Relaxed structures: Fm-3m Au(111) on P21212 Pd7Se4(100)

15 cells of Au(111) on 2 of Pd7Se4(100), with [31-4] along [010]; the film is strained by +2.4% and −2.6% in the plane and +0.2% along its normal. The learned potential PET-MAD placed the film on the substrate, for up to three pairs of terminations. DFT then relaxed up to 6 Å on each side of the interface, with the rest of the substrate held and the rest of the film rigid, and the same atoms of each slab alone.

The interface (Au75Pd56Se32), relaxed in r2SCAN+rVV10:
163
Lattice="0 10.2983 0 -10.6299 0 0 0 0 38.4" pbc="T T F"
Se -6.089 2.088 6.936
Se -0.774 2.088 6.936
Pd -9.741 3.743 7.489
Pd -4.426 3.743 7.489
Se -7.895 5.381 7.731
Se -2.58 5.381 7.731
Pd -7.989 7.931 7.832
Pd -2.674 7.931 7.832
Se -8.841 10.212 7.995
Se -3.526 10.212 7.995
Pd -6.074 10.232 8.125
Pd -0.759 10.232 8.125
Pd -7.834 2.203 8.593
Pd -2.519 2.203 8.593
Pd -9.806 6.326 8.913
Pd -4.491 6.326 8.913
Pd -6.299 4.317 9.304
Pd -0.984 4.317 9.304
Se -6.134 7.984 9.373
Se -0.819 7.984 9.373
Se -9.644 2.951 10.173
Se -4.329 2.951 10.173
Pd -9.691 9.48 10.228
Pd -4.376 9.48 10.228
Pd -6.104 1.398 10.612
Pd -0.789 1.398 10.612
Pd -7.986 7.416 10.896
Pd -2.671 7.416 10.896
Se -7.897 0.094 11.543
Se -2.582 0.094 11.543
Pd -9.727 5.11 11.486
Se -7.102 5.125 11.499
Pd -4.412 5.11 11.486
Se -1.787 5.125 11.499
Pd -8.007 2.821 12.083
Pd -2.692 2.821 12.083
Pd -6.176 8.933 12.362
Pd -0.861 8.933 12.362
Se -9.652 7.416 12.7
Se -4.338 7.416 12.7
Pd -9.838 0.853 12.798
Pd -4.523 0.853 12.798
Se -6.292 2.267 13.749
Se -0.977 2.267 13.749
Pd -6.107 6.002 13.652
Pd -0.792 6.002 13.652
Pd -9.768 3.784 14.087
Pd -4.454 3.784 14.087
Pd -7.938 7.971 14.366
Pd -2.623 7.971 14.366
Pd -6.219 10.291 14.914
Se -7.96 5.117 14.996
Se -2.636 5.121 14.953
Se -8.932 10.272 14.979
Se -3.547 10.271 14.99
Pd -0.939 10.271 14.975
Pd -8.024 2.265 15.537
Pd -2.642 2.284 15.53
Pd -9.774 6.453 15.881
Pd -4.385 6.478 15.872
Se -6.159 8.075 16.024
Pd -6.074 4.121 16.232
Se -0.964 8.027 16.231
Pd -0.805 4.205 16.28
Pd -4.493 9.435 17.204
Pd -9.925 9.568 17.219
Se -4.235 2.741 17.301
Se -9.742 2.79 17.31
Pd -6.179 1.316 17.374
Pd -7.973 7.715 17.515
Pd -1.087 1.357 17.608
Pd -2.64 7.529 18.005
Se -1.97 4.912 18.353
Pd -4.533 5.077 18.41
Se -7.985 0.167 18.482
Se -6.996 4.252 18.486
Pd -9.392 4.998 18.481
Se -2.578 10.097 18.689
Pd -2.766 2.817 19.409
Se -9.347 7.3 19.398
Pd -6.273 8.973 19.352
Pd -9.785 1.505 19.547
Se -4.516 7.277 19.573
Pd -0.465 9.116 19.622
Pd -4.619 0.776 19.661
Pd -6.975 6.341 19.686
Pd -7.007 2.205 19.769
Pd -0.923 6.325 19.928
Au -0.968 2.185 21.483
Au -2.95 4.374 21.716
Au -9.523 0.029 21.819
Au -8.732 2.749 21.841
Au -5.811 3.523 21.815
Au -4.521 9.192 21.831
Au -6.641 0.678 21.914
Au -0.123 4.755 21.923
Au -7.341 8.243 21.861
Au -1.756 9.837 21.91
Au -3.704 1.681 21.974
Au -8.01 5.439 22.021
Au -5.193 6.24 21.963
Au -2.478 7.131 21.961
Au -10.242 7.615 22.018
Au -0.435 0.566 24.228
Au -8.233 1.175 24.241
Au -2.465 2.639 24.245
Au -10.309 3.241 24.234
Au -4.622 4.631 24.226
Au -1.843 5.371 24.224
Au -8.928 8.767 24.236
Au -5.381 1.904 24.262
Au -7.472 3.888 24.277
Au -9.647 6.001 24.29
Au -6.806 6.689 24.287
Au -4.005 7.444 24.282
Au -1.163 8.133 24.297
Au -6.111 9.444 24.257
Au -3.283 10.193 24.262
Au -4.874 0.278 26.608
Au -2.039 0.964 26.608
Au -9.834 1.651 26.608
Au -7 2.337 26.608
Au -4.165 3.024 26.608
Au -1.33 3.71 26.608
Au -9.126 4.397 26.608
Au -6.291 5.083 26.608
Au -3.456 5.77 26.608
Au -0.622 6.457 26.608
Au -8.417 7.143 26.608
Au -5.582 7.83 26.608
Au -2.748 8.516 26.608
Au -10.543 9.203 26.608
Au -7.708 9.889 26.608
Au -9.352 0.052 28.982
Au -6.518 0.739 28.982
Au -3.683 1.426 28.982
Au -0.848 2.112 28.982
Au -8.643 2.799 28.982
Au -5.809 3.485 28.982
Au -2.974 4.172 28.982
Au -0.14 4.858 28.982
Au -7.935 5.545 28.982
Au -5.1 6.232 28.982
Au -2.265 6.918 28.982
Au -10.061 7.605 28.982
Au -7.226 8.291 28.982
Au -4.391 8.978 28.982
Au -1.557 9.664 28.982
Au -0.365 0.511 31.415
Au -8.16 1.198 31.415
Au -5.326 1.885 31.415
Au -2.491 2.571 31.415
Au -10.286 3.258 31.415
Au -7.452 3.944 31.415
Au -4.617 4.631 31.415
Au -1.782 5.317 31.415
Au -9.578 6.004 31.415
Au -6.743 6.69 31.415
Au -3.908 7.377 31.415
Au -1.074 8.063 31.415
Au -8.869 8.75 31.415
Au -6.034 9.437 31.415
Au -3.2 10.123 31.415

The strained slab of Fm-3m Au(111) alone (Au75), relaxed in r2SCAN+rVV10:
75
Lattice="0 10.2983 0 -10.6299 0 0 0 0 23.04" pbc="T T F"
Au -9.422 0.115 6.781
Au -6.586 0.801 6.78
Au -3.752 1.488 6.78
Au -0.916 2.174 6.781
Au -8.711 2.86 6.781
Au -5.876 3.547 6.781
Au -3.042 4.234 6.781
Au -0.207 4.92 6.781
Au -8.003 5.606 6.781
Au -5.169 6.294 6.781
Au -2.335 6.98 6.781
Au -10.131 7.667 6.781
Au -7.297 8.353 6.781
Au -4.462 9.04 6.781
Au -1.627 9.727 6.781
Au -0.402 0.565 9.18
Au -8.197 1.251 9.18
Au -5.362 1.938 9.18
Au -2.527 2.624 9.18
Au -10.322 3.311 9.18
Au -7.487 3.997 9.18
Au -4.653 4.684 9.18
Au -1.818 5.371 9.18
Au -9.614 6.057 9.18
Au -6.779 6.744 9.18
Au -3.945 7.43 9.18
Au -1.111 8.117 9.18
Au -8.906 8.804 9.18
Au -6.072 9.49 9.18
Au -3.237 10.177 9.18
Au -4.866 0.318 11.526
Au -2.031 1.004 11.526
Au -9.827 1.691 11.526
Au -6.992 2.378 11.526
Au -4.157 3.064 11.526
Au -1.323 3.751 11.526
Au -9.118 4.437 11.526
Au -6.283 5.124 11.526
Au -3.449 5.81 11.526
Au -0.614 6.497 11.526
Au -8.409 7.184 11.526
Au -5.575 7.87 11.526
Au -2.74 8.557 11.526
Au -10.535 9.243 11.526
Au -7.701 9.93 11.526
Au -9.345 0.093 13.9
Au -6.51 0.78 13.9
Au -3.675 1.466 13.9
Au -0.841 2.153 13.9
Au -8.636 2.839 13.9
Au -5.801 3.526 13.9
Au -2.967 4.212 13.9
Au -0.132 4.899 13.9
Au -7.927 5.585 13.9
Au -5.093 6.272 13.9
Au -2.258 6.959 13.9
Au -10.053 7.645 13.9
Au -7.218 8.332 13.9
Au -4.384 9.018 13.9
Au -1.549 9.705 13.9
Au -0.357 0.552 16.333
Au -8.153 1.238 16.333
Au -5.318 1.925 16.333
Au -2.483 2.611 16.333
Au -10.279 3.298 16.333
Au -7.444 3.985 16.333
Au -4.609 4.671 16.333
Au -1.775 5.358 16.333
Au -9.57 6.044 16.333
Au -6.735 6.731 16.333
Au -3.901 7.417 16.333
Au -1.066 8.104 16.333
Au -8.861 8.79 16.333
Au -6.027 9.477 16.333
Au -3.192 10.164 16.333

The interface (Au75Pd56Se32), relaxed in r2SCAN+rVV10:
163
Lattice="0 10.2983 0 -10.6299 0 0 0 0 38.4" pbc="T T F"
Se -9.733 3.113 7.06
Se -4.418 3.113 7.06
Pd -10.04 9.472 7.157
Pd -4.725 9.472 7.157
Pd -6.117 1.491 7.547
Pd -0.802 1.491 7.547
Pd -8.014 7.507 7.921
Pd -2.699 7.507 7.921
Se -7.916 10.167 8.006
Se -2.601 10.167 8.006
Se -7.079 5.248 8.24
Se -1.764 5.248 8.24
Pd -9.85 5.198 8.35
Pd -4.535 5.198 8.35
Pd -8.054 2.922 8.782
Pd -2.739 2.922 8.782
Pd -6.212 8.997 9.295
Pd -0.897 8.997 9.295
Pd -9.691 0.858 9.53
Pd -4.376 0.858 9.53
Se -9.76 7.422 9.606
Se -4.445 7.422 9.606
Se -6.31 2.204 10.432
Se -0.995 2.204 10.432
Pd -6.249 5.978 10.473
Pd -0.934 5.978 10.473
Pd -9.834 3.746 10.836
Pd -4.519 3.746 10.836
Pd -7.988 8.029 11.179
Pd -2.673 8.029 11.179
Se -8.872 0.046 11.73
Se -3.557 0.046 11.73
Pd -6.232 0.037 11.754
Pd -0.917 0.037 11.754
Se -8.048 5.055 11.782
Se -2.733 5.055 11.782
Pd -7.938 2.328 12.333
Pd -2.623 2.328 12.333
Pd -9.768 6.515 12.612
Pd -4.454 6.515 12.612
Pd -6.107 4.296 13.048
Pd -0.792 4.296 13.048
Se -6.292 8.031 12.95
Se -0.977 8.031 12.95
Pd -9.838 9.445 13.902
Pd -4.523 9.445 13.902
Se -9.652 2.882 13.999
Se -4.338 2.882 13.999
Pd -6.176 1.366 14.337
Pd -0.861 1.366 14.337
Pd -8.007 7.477 14.616
Pd -2.692 7.477 14.616
Se -2.691 0.049 15.234
Pd -9.719 5.178 15.159
Se -7.081 5.164 15.249
Pd -4.42 5.191 15.168
Se -1.758 5.165 15.201
Se -8.045 0.099 15.255
Pd -7.993 2.835 15.776
Pd -2.651 2.826 15.77
Pd -6.269 9.026 16.114
Pd -0.922 8.997 16.126
Se -9.726 7.428 16.33
Se -4.492 7.411 16.347
Pd -4.523 0.886 16.608
Pd -9.905 0.96 16.624
Pd -0.826 6.024 17.369
Se -6.302 2.307 17.48
Pd -6.17 5.949 17.492
Se -1.067 2.372 17.593
Pd -9.726 3.824 17.631
Pd -4.375 3.804 17.583
Pd -8.043 7.933 17.974
Pd -2.787 7.895 18.004
Pd -0.985 0.094 18.74
Se -2.733 5.135 18.676
Se -9.027 0.006 18.811
Pd -6.282 0.202 18.794
Se -3.659 10.215 18.846
Se -7.882 4.826 18.946
Pd -2.913 2.24 19.367
Pd -8.485 2.298 19.458
Pd -9.669 6.434 19.465
Se -0.882 8.05 19.466
Pd -4.511 6.501 19.578
Se -6.321 8.174 19.595
Pd -5.876 3.349 19.721
Pd -0.788 4.102 19.71
Au -1.492 1.151 21.505
Au -9.321 0.326 21.559
Au -4.444 1.904 21.654
Au -7.982 5.189 21.702
Au -8.732 7.886 21.726
Au -3.678 9.5 21.671
Au -6.487 10.15 21.678
Au -10.026 3.043 21.751
Au -2.405 3.853 21.846
Au -5.091 4.722 21.838
Au -0.245 5.792 21.846
Au -2.982 6.741 21.832
Au -7.254 2.48 21.901
Au -0.878 8.726 21.881
Au -5.876 7.364 21.982
Au -8.126 9.586 24.047
Au -0.311 0.024 24.081
Au -3.125 0.736 24.053
Au -5.98 1.38 24.142
Au -8.863 1.997 24.149
Au -1.05 2.737 24.108
Au -6.739 4.133 24.144
Au -9.553 4.757 24.135
Au -3.913 3.435 24.172
Au -1.781 5.499 24.169
Au -4.599 6.22 24.195
Au -7.488 6.844 24.175
Au -10.276 7.535 24.158
Au -2.48 8.295 24.167
Au -5.276 9.001 24.158
Au -4.791 0.266 26.492
Au -7.626 0.952 26.492
Au -10.46 1.639 26.492
Au -2.665 2.325 26.492
Au -5.5 3.012 26.492
Au -8.334 3.698 26.492
Au -0.539 4.385 26.492
Au -3.374 5.072 26.492
Au -6.208 5.758 26.492
Au -9.043 6.445 26.492
Au -1.248 7.131 26.492
Au -4.082 7.818 26.492
Au -6.917 8.504 26.492
Au -9.751 9.191 26.492
Au -1.956 9.877 26.492
Au -9.269 0.491 28.866
Au -1.474 1.177 28.866
Au -4.309 1.864 28.866
Au -7.143 2.55 28.866
Au -9.978 3.237 28.866
Au -2.183 3.923 28.866
Au -5.017 4.61 28.866
Au -7.852 5.296 28.866
Au -0.057 5.983 28.866
Au -2.892 6.67 28.866
Au -5.726 7.356 28.866
Au -8.561 8.043 28.866
Au -0.766 8.729 28.866
Au -3.6 9.416 28.866
Au -6.435 10.102 28.866
Au -0.282 0.032 31.299
Au -3.117 0.718 31.299
Au -5.952 1.405 31.299
Au -8.786 2.091 31.299
Au -0.991 2.778 31.299
Au -3.826 3.465 31.299
Au -6.66 4.151 31.299
Au -9.495 4.838 31.299
Au -1.7 5.524 31.299
Au -4.534 6.211 31.299
Au -7.369 6.897 31.299
Au -10.204 7.584 31.299
Au -2.408 8.27 31.299
Au -5.243 8.957 31.299
Au -8.078 9.643 31.299

The interface (Au75Pd56Se32), relaxed in r2SCAN+rVV10:
163
Lattice="0 10.2983 0 -10.6299 0 0 0 0 38.4" pbc="T T F"
Pd -6.581 3.692 6.848
Pd -1.266 3.692 6.848
Se -9.395 3.142 7.131
Se -4.08 3.142 7.131
Pd -5.672 1.342 7.73
Pd -0.357 1.342 7.73
Pd -9.623 9.263 7.853
Pd -4.308 9.263 7.853
Pd -7.809 7.279 8.284
Pd -2.494 7.279 8.284
Se -7.725 0.236 8.488
Se -2.41 0.236 8.488
Pd -9.73 5.132 8.645
Pd -4.415 5.132 8.645
Se -6.952 5.098 8.744
Se -1.637 5.098 8.744
Pd -7.917 2.772 9.155
Pd -2.602 2.772 9.155
Pd -6.272 9.031 9.656
Pd -0.958 9.031 9.656
Se -9.697 7.483 9.806
Se -4.382 7.483 9.806
Pd -9.722 0.888 10.027
Pd -4.407 0.888 10.027
Se -6.27 2.241 10.938
Se -0.956 2.241 10.938
Pd -6.092 6.044 10.864
Pd -0.777 6.044 10.864
Pd -9.761 3.783 11.243
Pd -4.446 3.783 11.243
Pd -8.006 7.991 11.547
Pd -2.691 7.991 11.547
Se -8.88 0 12.152
Pd -6.254 0 12.152
Se -3.565 0 12.152
Pd -0.939 0 12.152
Se -7.975 5.149 12.152
Se -2.66 5.149 12.152
Pd -7.938 2.328 12.757
Pd -2.623 2.328 12.757
Pd -9.768 6.515 13.036
Pd -4.454 6.515 13.036
Se -6.292 8.031 13.374
Se -0.977 8.031 13.374
Pd -6.107 4.296 13.472
Pd -0.792 4.296 13.472
Pd -9.838 9.445 14.325
Pd -4.523 9.445 14.325
Se -9.652 2.882 14.423
Se -4.338 2.882 14.423
Pd -6.176 1.366 14.761
Pd -0.861 1.366 14.761
Pd -8.027 7.445 15.025
Pd -2.708 7.446 15.013
Se -8.002 0.046 15.637
Se -2.688 0.054 15.639
Pd -4.41 5.138 15.642
Pd -9.73 5.136 15.658
Se -7.088 5.122 15.658
Se -1.758 5.13 15.67
Pd -2.689 2.825 16.246
Pd -8.033 2.822 16.258
Pd -6.211 9 16.487
Pd -0.913 8.987 16.481
Se -4.436 7.394 16.74
Se -9.77 7.391 16.756
Pd -9.844 0.877 16.996
Pd -4.502 0.9 17.015
Pd -6.18 5.992 17.829
Se -6.267 2.334 17.876
Se -0.946 2.324 17.896
Pd -0.844 5.971 17.865
Pd -4.475 3.862 18.281
Pd -8.008 7.993 18.297
Pd -2.685 7.959 18.306
Pd -9.817 3.883 18.377
Pd -6.159 0.144 19.123
Pd -0.874 0.081 19.157
Se -8.905 10.295 19.205
Se -2.501 4.816 19.332
Se -7.784 4.853 19.346
Se -3.531 10.238 19.28
Pd -8.066 2.303 19.608
Pd -2.758 2.275 19.631
Se -6.098 8.07 19.738
Pd -4.278 6.395 19.775
Pd -9.552 6.494 19.8
Se -0.846 7.993 19.851
Au -9.951 3.369 21.578
Au -9.178 0.683 21.841
Au -1.351 1.418 21.827
Au -6.381 0.068 21.932
Au -4.311 2.137 21.891
Au -2.208 4.144 21.904
Au -5.04 4.814 21.917
Au -3.583 9.733 21.936
Au -7.875 5.439 21.968
Au -2.892 6.98 22.039
Au -8.6 8.175 21.951
Au -7.072 2.749 22.072
Au -0.117 6.007 22.14
Au -0.713 9.034 22.135
Au -5.755 7.549 22.163
Au -0.915 3.026 24.227
Au -0.191 0.297 24.338
Au -3.006 0.972 24.307
Au -8.764 2.273 24.294
Au -3.76 3.677 24.322
Au -6.595 4.364 24.346
Au -8.005 9.843 24.288
Au -5.858 1.625 24.36
Au -9.428 4.987 24.36
Au -1.69 5.735 24.383
Au -4.5 6.422 24.37
Au -7.369 7.084 24.377
Au -10.155 7.79 24.379
Au -2.374 8.522 24.367
Au -5.168 9.215 24.355
Au -4.675 0.503 26.694
Au -7.51 1.19 26.694
Au -10.345 1.876 26.694
Au -2.549 2.563 26.694
Au -5.384 3.249 26.694
Au -8.219 3.936 26.694
Au -0.423 4.622 26.694
Au -3.258 5.309 26.694
Au -6.093 5.995 26.694
Au -8.927 6.682 26.694
Au -1.132 7.369 26.694
Au -3.967 8.055 26.694
Au -6.801 8.742 26.694
Au -9.636 9.428 26.694
Au -1.841 10.115 26.694
Au -6.319 0.041 29.068
Au -9.154 0.728 29.068
Au -1.359 1.415 29.068
Au -4.193 2.101 29.068
Au -7.028 2.788 29.068
Au -9.862 3.474 29.068
Au -2.067 4.161 29.068
Au -4.902 4.847 29.068
Au -7.737 5.534 29.068
Au -10.571 6.22 29.068
Au -2.776 6.907 29.068
Au -5.611 7.593 29.068
Au -8.445 8.28 29.068
Au -0.65 8.967 29.068
Au -3.485 9.653 29.068
Au -0.167 0.269 31.501
Au -3.001 0.956 31.501
Au -5.836 1.642 31.501
Au -8.671 2.329 31.501
Au -0.875 3.015 31.501
Au -3.71 3.702 31.501
Au -6.545 4.388 31.501
Au -9.379 5.075 31.501
Au -1.584 5.762 31.501
Au -4.419 6.448 31.501
Au -7.253 7.135 31.501
Au -10.088 7.821 31.501
Au -2.293 8.508 31.501
Au -5.127 9.194 31.501
Au -7.962 9.881 31.501
